Relaxed surfaces of Mn3TeO8 (P1)

Miller indices refer to the conventional cell with roughly a = 4.6 Å, b = 5.0 Å, c = 5.6 Å, alpha = 88.6°, beta = 88.3°, gamma = 86.3°. A slab's termination, or an adsorbate's site, needn't be the most stable one. Unless it was free, the lattice is the bulk crystal's, which may come from another functional.

A (11-1) slab with O2H added as an adsorbate (1 H, 18 Mn, 50 O and 6 Te atoms, net moment 1 μB), relaxed in r2SCAN+U with the first 24 atoms held:
75
Lattice="6.4307 0 0 -0.4975 13.4591 0 0 0 22.3281" pbc="T T F"
O 1.1 4.424 5.92
O 4.066 11.152 5.919
O 4.858 4.353 6.096
O 1.395 11.083 6.095
O 2.87 2.44 6.367
O 5.836 9.169 6.366
O 4.497 0.209 6.785
O 0.089 1.861 6.799
Mn 4.644 2.403 6.775
Te 6.181 5.457 6.809
O 1.033 6.939 6.785
O 3.055 8.589 6.798
Mn 1.18 9.132 6.774
Te 2.717 12.186 6.808
Mn 1.553 3.226 7.272
Mn 2.928 6.707 7.343
Mn 4.521 9.955 7.272
Mn 5.895 13.437 7.343
O 4.879 6.629 7.585
O 1.415 13.359 7.585
O 2.788 4.645 7.942
O 5.755 11.374 7.942
O 0.195 4.417 8.31
O 3.162 11.147 8.31
O 4.59 2.621 8.765
O 1.118 9.347 8.779
O 1.962 2.495 8.955
O 4.929 9.226 8.962
O 6.347 0.536 9.288
O 2.876 7.262 9.287
Mn 1.793 0.565 9.634
Te 3.273 3.793 9.623
Mn 4.758 7.29 9.624
Te -0.194 10.524 9.637
O 3.63 0.191 9.782
O 0.163 6.917 9.788
O 4.59 5.118 10.035
O 1.124 11.854 10.029
Mn 4.989 1.406 10.216
Mn 1.519 8.132 10.225
Mn 0.025 4.807 10.29
Mn 2.987 11.545 10.288
O 1.917 4.723 10.571
O 4.878 11.47 10.56
O 6.284 2.733 10.91
O 2.819 9.455 10.893
O 3.676 2.613 11.062
O 0.214 9.357 11.102
O 1.582 0.841 11.61
O 4.549 7.548 11.595
O 5.422 0.588 11.883
O 1.971 7.304 11.883
O -0.041 5.407 12.173
O 2.922 12.146 12.167
Mn 1.846 5.345 12.534
Mn 4.812 12.09 12.518
Te 0.22 1.976 12.635
Te 3.207 8.696 12.606
O 0.14 11.672 12.943
O 3.601 4.929 13.008
Mn 5.112 6.551 12.986
O 4.572 10.042 13.003
Mn 1.636 13.283 12.994
O 1.595 3.313 13.063
Mn 3.503 2.914 13.171
Mn 0.029 9.666 13.246
O -0.164 7.761 13.51
O 3.279 1.028 13.561
O 5.335 2.844 13.618
O 1.898 9.569 13.6
O 0.746 0.707 13.925
O 3.736 7.452 13.919
O -0.118 10.045 15.143
H 1.453 9.256 15.689
O 0.512 9.122 15.918

A (11-1) slab with O2H added as an adsorbate (1 H, 18 Mn, 50 O and 6 Te atoms, net moment 3 μB), relaxed in r2SCAN+U with the first 24 atoms held:
75
Lattice="6.4307 0 0 -0.4975 13.4591 0 0 0 22.3281" pbc="T T F"
O 1.1 4.424 5.92
O 4.066 11.152 5.919
O 4.858 4.353 6.096
O 1.395 11.083 6.095
O 2.87 2.44 6.367
O 5.836 9.169 6.366
O 4.497 0.209 6.785
O 0.089 1.861 6.799
Mn 4.644 2.403 6.775
Te 6.181 5.457 6.809
O 1.033 6.939 6.785
O 3.055 8.589 6.798
Mn 1.18 9.132 6.774
Te 2.717 12.186 6.808
Mn 1.553 3.226 7.272
Mn 2.928 6.707 7.343
Mn 4.521 9.955 7.272
Mn 5.895 13.437 7.343
O 4.879 6.629 7.585
O 1.415 13.359 7.585
O 2.788 4.645 7.942
O 5.755 11.374 7.942
O 0.195 4.417 8.31
O 3.162 11.147 8.31
O 4.598 2.603 8.763
O 1.101 9.34 8.792
O 1.968 2.487 8.95
O 4.929 9.242 8.962
O 6.354 0.52 9.29
O 2.853 7.25 9.273
Mn 1.802 0.56 9.63
Te 3.283 3.778 9.62
Mn 4.741 7.279 9.632
Te -0.198 10.526 9.631
O 3.636 0.176 9.783
O 0.159 6.904 9.78
O 4.594 5.09 10.047
O 1.122 11.843 10.037
Mn 4.997 1.393 10.215
Mn 1.512 8.098 10.205
Mn 0.037 4.799 10.295
Mn 2.984 11.524 10.291
O 1.932 4.7 10.572
O 4.875 11.446 10.574
O 6.297 2.709 10.91
O 2.783 9.462 10.851
O 3.686 2.592 11.061
O 0.204 9.354 11.134
O 4.548 7.61 11.487
O 1.599 0.824 11.608
O 1.964 7.253 11.843
O 5.437 0.575 11.883
O 0.007 5.335 12.177
O 2.951 12.135 12.174
Mn 1.866 5.298 12.534
Te 3.238 8.612 12.509
Mn 4.845 12.105 12.501
Te 0.243 1.957 12.634
O 0.175 11.664 12.912
O 3.631 4.889 13.038
Mn 1.651 13.258 12.986
O 1.624 3.278 13.074
Mn 5.112 6.415 13.075
Mn 0.104 9.585 13.078
O 4.6 10.014 13.056
Mn 3.531 2.877 13.18
O -0.13 7.852 13.467
O 1.92 9.581 13.454
O 3.296 0.999 13.568
O 5.36 2.813 13.63
O 0.757 0.678 13.919
O 3.719 7.46 13.909
H 4.595 10 14.592
O -0.061 9.956 15.044
O 5.141 10.074 15.475

A (11-1) slab with OH added as an adsorbate (1 H, 18 Mn, 49 O and 6 Te atoms, net moment 1 μB), relaxed in r2SCAN+U with the first 24 atoms held:
74
Lattice="6.4307 0 0 -0.4975 13.4591 0 0 0 22.3281" pbc="T T F"
O 0.718 0.682 5.919
O 3.685 7.414 5.919
O 5.313 2.823 6.243
O 1.849 9.555 6.244
O 3.257 0.983 6.259
O -0.206 7.714 6.258
Mn 3.472 2.885 6.651
Mn 0.008 9.616 6.652
O 1.564 3.276 6.774
O 3.559 4.893 6.798
Mn 5.08 6.516 6.827
O 4.531 10.006 6.774
O 0.096 11.624 6.802
Mn 1.614 13.244 6.827
Te 0.194 1.945 7.222
Te 3.16 8.675 7.222
Mn 1.802 5.326 7.273
Mn 4.769 12.057 7.275
O -0.074 5.371 7.671
O 2.892 12.1 7.673
O 5.406 0.558 7.963
O 1.942 7.289 7.962
O 1.565 0.791 8.218
O 4.532 7.521 8.219
O 3.624 2.567 8.813
O 0.199 9.316 8.771
O 2.815 9.428 8.944
O 6.257 2.704 8.95
O 1.878 4.687 9.296
O 4.882 11.435 9.25
Mn 2.988 11.507 9.539
Mn 4.953 1.368 9.63
Mn -0.012 4.762 9.573
Mn 1.514 8.099 9.632
O 4.555 5.031 9.787
O 1.122 11.826 9.802
O 0.168 6.863 10.025
O 3.606 0.152 10.056
Mn 4.756 7.268 10.143
Mn 1.768 0.532 10.199
Te -0.197 10.499 10.211
Te 3.225 3.753 10.262
O 6.326 0.488 10.531
O 2.871 7.231 10.533
O 1.883 2.48 10.93
O 4.936 9.223 10.886
O 4.535 2.544 11.115
O 1.119 9.321 11.073
O 3.17 11.09 11.49
O 0.081 4.443 11.64
O 5.768 11.367 11.904
O 2.789 4.612 11.976
O 4.913 6.682 12.029
O 1.403 13.311 12.282
Mn 3.047 6.724 12.508
Mn 5.892 13.349 12.456
Mn 1.393 3.228 12.591
Mn 4.544 9.9 12.587
O 4.491 0.081 12.989
O 0.034 1.795 13
Mn 4.563 2.186 13.049
O 3.133 8.606 13.041
Te 2.71 12.096 12.998
Te 6.2 5.674 13.095
O 1.157 6.984 13.086
Mn 1.223 9.118 13.09
O 2.764 2.337 13.472
O 5.873 9.113 13.486
O 1.383 11.022 13.738
O 4.046 11.088 13.925
O 0.889 4.369 13.959
O 4.871 5.585 14.326
H 4.536 3.958 14.741
O 4.495 2.96 14.783

A (11-1) slab with O added as an adsorbate (18 Mn, 49 O and 6 Te atoms), relaxed in r2SCAN+U with the first 24 atoms held:
73
Lattice="6.4307 0 0 -0.4975 13.4591 0 0 0 22.3281" pbc="T T F"
O 0.718 0.682 5.919
O 3.685 7.414 5.919
O 5.313 2.823 6.243
O 1.849 9.555 6.244
O 3.257 0.983 6.259
O -0.206 7.714 6.258
Mn 3.472 2.885 6.651
Mn 0.008 9.616 6.652
O 1.564 3.276 6.774
O 3.559 4.893 6.798
Mn 5.08 6.516 6.827
O 4.531 10.006 6.774
O 0.096 11.624 6.802
Mn 1.614 13.244 6.827
Te 0.194 1.945 7.222
Te 3.16 8.675 7.222
Mn 1.802 5.326 7.273
Mn 4.769 12.057 7.275
O -0.074 5.371 7.671
O 2.892 12.1 7.673
O 5.406 0.558 7.963
O 1.942 7.289 7.962
O 1.565 0.791 8.218
O 4.532 7.521 8.219
O 0.187 9.294 8.744
O 3.669 2.591 8.782
O 2.798 9.434 8.937
O 6.288 2.693 8.959
O 4.853 11.423 9.248
O 1.92 4.723 9.253
Mn 0.03 4.795 9.546
Mn 2.948 11.525 9.527
Mn 1.501 8.115 9.619
Mn 4.97 1.37 9.661
O 4.601 5.109 9.79
O 1.071 11.815 9.784
O 0.155 6.893 10.049
O 3.58 0.175 10.061
Mn 1.736 0.568 10.242
Te 3.278 3.791 10.196
Mn 4.75 7.264 10.182
Te -0.227 10.471 10.18
O 2.871 7.25 10.533
O 6.298 0.53 10.642
O 1.967 2.563 10.943
O 4.905 9.161 10.858
O 4.58 2.641 11.107
O 1.085 9.315 11.052
O 3.118 11.07 11.449
O 0.232 4.505 11.56
O 2.87 4.732 11.885
O 5.704 11.265 11.877
O 1.307 13.263 12.238
O 4.872 6.688 12.251
Mn 2.925 6.763 12.464
Mn 1.648 3.437 12.601
Mn 4.479 9.87 12.552
Mn 5.795 13.145 12.592
Te 2.655 12.104 12.946
O 4.385 0.093 12.959
O 0.112 2.272 12.966
Te 6.195 5.575 13.04
O 1.032 7.05 13.03
O 3.04 8.592 13.038
Mn 4.629 2.622 13.117
Mn 1.127 9.116 13.098
O 2.869 2.571 13.546
O 5.782 9.133 13.516
O 1.331 11.033 13.714
O 0.099 1.165 13.811
O 4.897 4.509 13.846
O 1.18 4.638 13.934
O 4.001 11.087 13.866

A (11-1) slab with O added as an adsorbate (18 Mn, 49 O and 6 Te atoms, net moment 2 μB), relaxed in r2SCAN+U with the first 24 atoms held:
73
Lattice="6.4307 0 0 -0.4975 13.4591 0 0 0 22.3281" pbc="T T F"
O 0.718 0.682 5.919
O 3.685 7.414 5.919
O 5.313 2.823 6.243
O 1.849 9.555 6.244
O 3.257 0.983 6.259
O -0.206 7.714 6.258
Mn 3.472 2.885 6.651
Mn 0.008 9.616 6.652
O 1.564 3.276 6.774
O 3.559 4.893 6.798
Mn 5.08 6.516 6.827
O 4.531 10.006 6.774
O 0.096 11.624 6.802
Mn 1.614 13.244 6.827
Te 0.194 1.945 7.222
Te 3.16 8.675 7.222
Mn 1.802 5.326 7.273
Mn 4.769 12.057 7.275
O -0.074 5.371 7.671
O 2.892 12.1 7.673
O 5.406 0.558 7.963
O 1.942 7.289 7.962
O 1.565 0.791 8.218
O 4.532 7.521 8.219
O 3.671 2.599 8.803
O 0.19 9.309 8.771
O 6.273 2.7 8.947
O 2.803 9.427 8.944
O 1.917 4.691 9.249
O 4.863 11.413 9.247
Mn 0.017 4.789 9.524
Mn 2.968 11.515 9.533
Mn 1.495 8.112 9.627
Mn 4.964 1.387 9.65
O 4.574 5.11 9.832
O 1.097 11.816 9.797
O 3.604 0.16 10.045
O 0.14 6.893 10.06
Mn 1.771 0.538 10.193
Te 3.259 3.773 10.248
Mn 4.735 7.265 10.204
Te -0.219 10.492 10.211
O 6.326 0.484 10.523
O 2.861 7.237 10.546
O 1.938 2.462 10.885
O 4.913 9.171 10.889
O 1.095 9.318 11.075
O 4.546 2.589 11.156
O 0.193 4.389 11.447
O 3.143 11.103 11.475
O 2.712 4.643 11.906
O 5.723 11.337 11.895
O 4.836 6.607 12.31
O 1.363 13.324 12.251
Mn 2.871 6.68 12.466
Mn 5.855 13.394 12.456
Mn 1.506 3.161 12.56
Mn 4.492 9.905 12.575
O 4.467 0.17 12.916
Te 6.154 5.399 12.946
O 0.078 1.829 12.957
O 0.996 6.889 13.02
O 3.021 8.552 13.043
Te 2.693 12.147 12.971
Mn 1.152 9.102 13.085
Mn 4.621 2.373 13.241
O 2.797 2.368 13.473
O 4.754 4.249 13.507
O 5.808 9.146 13.501
O 1.38 11.041 13.7
O 0.986 4.362 13.914
O 4.038 11.138 13.891
O 4.916 2.015 14.894

A (11-1) slab with O2H added as an adsorbate (1 H, 18 Mn, 50 O and 6 Te atoms, net moment 1 μB), relaxed in r2SCAN+U with the first 24 atoms held:
75
Lattice="6.4307 0 0 -0.4975 13.4591 0 0 0 22.3281" pbc="T T F"
O 0.718 0.682 5.919
O 3.685 7.414 5.919
O 5.313 2.823 6.243
O 1.849 9.555 6.244
O 3.257 0.983 6.259
O -0.206 7.714 6.258
Mn 3.472 2.885 6.651
Mn 0.008 9.616 6.652
O 1.564 3.276 6.774
O 3.559 4.893 6.798
Mn 5.08 6.516 6.827
O 4.531 10.006 6.774
O 0.096 11.624 6.802
Mn 1.614 13.244 6.827
Te 0.194 1.945 7.222
Te 3.16 8.675 7.222
Mn 1.802 5.326 7.273
Mn 4.769 12.057 7.275
O -0.074 5.371 7.671
O 2.892 12.1 7.673
O 5.406 0.558 7.963
O 1.942 7.289 7.962
O 1.565 0.791 8.218
O 4.532 7.521 8.219
O 3.641 2.597 8.843
O 0.193 9.301 8.755
O 2.799 9.436 8.935
O 6.268 2.693 8.957
O 1.888 4.691 9.291
O 4.86 11.42 9.255
Mn 2.96 11.506 9.54
Mn 4.945 1.387 9.636
Mn 0 4.756 9.562
Mn 1.507 8.106 9.612
O 4.581 5.054 9.76
O 1.091 11.81 9.809
O 0.181 6.863 10.032
O 3.596 0.171 10.1
Mn 4.777 7.235 10.139
Mn 1.752 0.542 10.229
Te -0.225 10.467 10.201
Te 3.23 3.799 10.301
O 2.89 7.235 10.484
O 6.303 0.468 10.55
O 4.91 9.158 10.846
O 1.927 2.482 10.949
O 4.558 2.597 11.149
O 1.09 9.292 11.064
O 3.126 11.042 11.483
O 0.131 4.44 11.599
O 2.906 4.775 11.941
O 5.716 11.268 11.901
O 4.935 6.628 12.108
O 1.335 13.204 12.324
Mn 2.999 6.691 12.372
Mn 5.773 13.219 12.446
Mn 4.489 9.811 12.555
Mn 1.322 3.068 12.672
O 6.256 1.535 13.025
Mn 4.4 1.91 12.971
Te 6.221 5.626 13.047
O 3.075 8.525 12.974
Te 2.596 11.965 13.024
O 1.156 6.903 13.129
Mn 1.156 9.02 13.081
O 3.871 13.394 13.164
O 5.804 9.008 13.462
O 2.778 2.391 13.561
O 1.286 10.886 13.778
O 3.951 10.938 13.916
O 0.589 4.255 14.054
O 5.017 5.908 14.523
H 5.276 5.289 15.224
O 4.935 2.146 15.587
O 4.703 3.136 16.235

A (11-1) slab with O2H added as an adsorbate (1 H, 18 Mn, 50 O and 6 Te atoms, net moment 1 μB), relaxed in r2SCAN+U with the first 24 atoms held:
75
Lattice="6.4307 0 0 -0.4975 13.4591 0 0 0 22.3281" pbc="T T F"
O 0.718 0.682 5.919
O 3.685 7.414 5.919
O 5.313 2.823 6.243
O 1.849 9.555 6.244
O 3.257 0.983 6.259
O -0.206 7.714 6.258
Mn 3.472 2.885 6.651
Mn 0.008 9.616 6.652
O 1.564 3.276 6.774
O 3.559 4.893 6.798
Mn 5.08 6.516 6.827
O 4.531 10.006 6.774
O 0.096 11.624 6.802
Mn 1.614 13.244 6.827
Te 0.194 1.945 7.222
Te 3.16 8.675 7.222
Mn 1.802 5.326 7.273
Mn 4.769 12.057 7.275
O -0.074 5.371 7.671
O 2.892 12.1 7.673
O 5.406 0.558 7.963
O 1.942 7.289 7.962
O 1.565 0.791 8.218
O 4.532 7.521 8.219
O 3.634 2.566 8.82
O 0.199 9.317 8.771
O 2.817 9.428 8.944
O 6.259 2.701 8.951
O 1.883 4.688 9.291
O 4.882 11.436 9.25
Mn 2.989 11.502 9.54
Mn 4.959 1.365 9.635
Mn -0.007 4.768 9.573
Mn 1.512 8.097 9.632
O 4.558 5.031 9.785
O 1.123 11.819 9.801
O 0.165 6.868 10.022
O 3.611 0.147 10.058
Mn 4.749 7.272 10.135
Mn 1.772 0.523 10.197
Te -0.199 10.497 10.211
Te 3.228 3.758 10.26
O 6.329 0.48 10.528
O 2.863 7.226 10.53
O 1.887 2.477 10.905
O 4.93 9.225 10.881
O 4.531 2.552 11.142
O 1.115 9.315 11.077
O 3.17 11.085 11.493
O 0.098 4.453 11.62
O 5.766 11.36 11.905
O 2.79 4.603 11.974
O 4.903 6.701 12.007
O 1.4 13.294 12.271
Mn 3.047 6.702 12.507
Mn 5.892 13.333 12.453
Mn 1.443 3.158 12.586
Mn 4.539 9.892 12.585
O 4.492 0.083 12.998
O 0.056 1.779 12.985
O 3.125 8.595 13.038
Te 2.712 12.094 13.001
Mn 4.57 2.211 13.07
Te 6.168 5.656 13.058
O 1.161 6.923 13.103
Mn 1.224 9.11 13.082
O 2.769 2.368 13.474
O 5.874 9.101 13.475
O 1.387 11.019 13.745
O 4.05 11.081 13.924
O 0.798 4.275 13.984
O 4.836 5.514 14.262
H 0.026 3.523 14.88
O 4.799 2.479 15.041
O 5.855 2.991 15.609

A (11-1) slab with O2H added as an adsorbate (1 H, 18 Mn, 50 O and 6 Te atoms, net moment 1 μB), relaxed in r2SCAN+U with the first 24 atoms held:
75
Lattice="6.4307 0 0 -0.4975 13.4591 0 0 0 22.3281" pbc="T T F"
O 0.718 0.682 5.919
O 3.685 7.414 5.919
O 5.313 2.823 6.243
O 1.849 9.555 6.244
O 3.257 0.983 6.259
O -0.206 7.714 6.258
Mn 3.472 2.885 6.651
Mn 0.008 9.616 6.652
O 1.564 3.276 6.774
O 3.559 4.893 6.798
Mn 5.08 6.516 6.827
O 4.531 10.006 6.774
O 0.096 11.624 6.802
Mn 1.614 13.244 6.827
Te 0.194 1.945 7.222
Te 3.16 8.675 7.222
Mn 1.802 5.326 7.273
Mn 4.769 12.057 7.275
O -0.074 5.371 7.671
O 2.892 12.1 7.673
O 5.406 0.558 7.963
O 1.942 7.289 7.962
O 1.565 0.791 8.218
O 4.532 7.521 8.219
O 3.66 2.577 8.768
O 0.165 9.317 8.792
O 6.272 2.7 8.942
O 2.794 9.438 8.947
O 1.906 4.69 9.25
O 4.851 11.433 9.295
Mn 0.009 4.781 9.534
Mn 4.974 1.375 9.625
Mn 1.484 8.117 9.622
Mn 2.965 11.501 9.597
O 4.572 5.094 9.794
O 1.099 11.797 9.805
O 3.626 0.144 10.05
O 0.138 6.897 10.061
Mn 1.793 0.521 10.178
Te 3.261 3.761 10.208
Mn 4.732 7.268 10.2
Te -0.232 10.494 10.249
O 6.35 0.504 10.522
O 2.854 7.227 10.537
O 1.971 2.451 10.89
O 4.862 9.209 10.906
O 4.585 2.596 11.065
O 1.088 9.311 11.079
O 0.196 4.366 11.484
O 3.097 11.177 11.659
O 2.784 4.618 11.895
O 5.752 11.334 11.965
O 1.412 13.266 12.216
O 4.852 6.553 12.267
Mn 2.906 6.629 12.447
Mn -0.474 13.444 12.455
Mn 1.566 3.159 12.58
Mn 4.415 9.912 12.604
O 4.616 0.245 12.956
O 0.15 1.856 13.029
Te 6.147 5.356 12.997
O 0.998 6.83 13.038
O 2.971 8.474 13.036
Mn 1.037 8.843 13.047
Mn 4.672 2.369 13.084
Te 2.801 12.352 13.169
O 2.891 2.381 13.477
O 5.703 9.02 13.484
O 4.835 4.268 13.741
O 1.332 10.704 13.82
O 1.071 4.365 13.912
O 3.977 11.092 13.99
O 2.229 13.106 14.82
O 1.068 10.718 15.095
H 1.859 12.374 15.356

A (11-1) slab (18 Mn, 48 O and 6 Te atoms), relaxed in r2SCAN+U with the first 24 atoms held:
72
Lattice="6.4307 0 0 -0.4975 13.4591 0 0 0 22.3281" pbc="T T F"
O 0.718 0.682 5.919
O 3.685 7.414 5.919
O 5.313 2.823 6.243
O 1.849 9.555 6.244
O 3.257 0.983 6.259
O -0.206 7.714 6.258
Mn 3.472 2.885 6.651
Mn 0.008 9.616 6.652
O 1.564 3.276 6.774
O 3.559 4.893 6.798
Mn 5.08 6.516 6.827
O 4.531 10.006 6.774
O 0.096 11.624 6.802
Mn 1.614 13.244 6.827
Te 0.194 1.945 7.222
Te 3.16 8.675 7.222
Mn 1.802 5.326 7.273
Mn 4.769 12.057 7.275
O -0.074 5.371 7.671
O 2.892 12.1 7.673
O 5.406 0.558 7.963
O 1.942 7.289 7.962
O 1.565 0.791 8.218
O 4.532 7.521 8.219
O 3.634 2.566 8.805
O 0.201 9.328 8.773
O 6.26 2.697 8.95
O 2.819 9.431 8.944
O 1.871 4.687 9.28
O 4.883 11.443 9.258
Mn 2.99 11.505 9.547
Mn 4.961 1.368 9.622
Mn -0.018 4.774 9.574
Mn 1.514 8.1 9.636
O 4.545 5.038 9.771
O 1.125 11.835 9.817
O 0.165 6.873 10.021
O 3.614 0.162 10.08
Mn 4.748 7.271 10.143
Mn 1.77 0.529 10.209
Te 3.216 3.763 10.238
Te -0.196 10.501 10.219
O 2.864 7.226 10.535
O 6.325 0.49 10.552
O 1.906 2.462 10.91
O 4.932 9.225 10.887
O 4.558 2.586 11.098
O 1.121 9.323 11.075
O 3.174 11.093 11.508
O 0.1 4.434 11.609
O 5.77 11.359 11.915
O 2.787 4.6 11.953
O 4.911 6.681 12.01
O 1.41 13.286 12.326
Mn 3.064 6.69 12.521
Mn 5.895 13.32 12.473
Mn 1.454 3.204 12.599
Mn 4.54 9.875 12.596
Mn 4.524 2.064 12.939
O -0.004 1.744 13.031
O 3.135 8.589 13.043
Te 2.692 12.055 13.036
O 4.485 0.055 13.087
Te 6.193 5.629 13.078
O 1.163 6.947 13.073
Mn 1.219 9.071 13.092
O 2.832 2.386 13.468
O 5.866 9.077 13.487
O 1.371 10.968 13.761
O 0.905 4.336 13.942
O 4.043 11.057 13.946
O 4.827 5.472 14.242
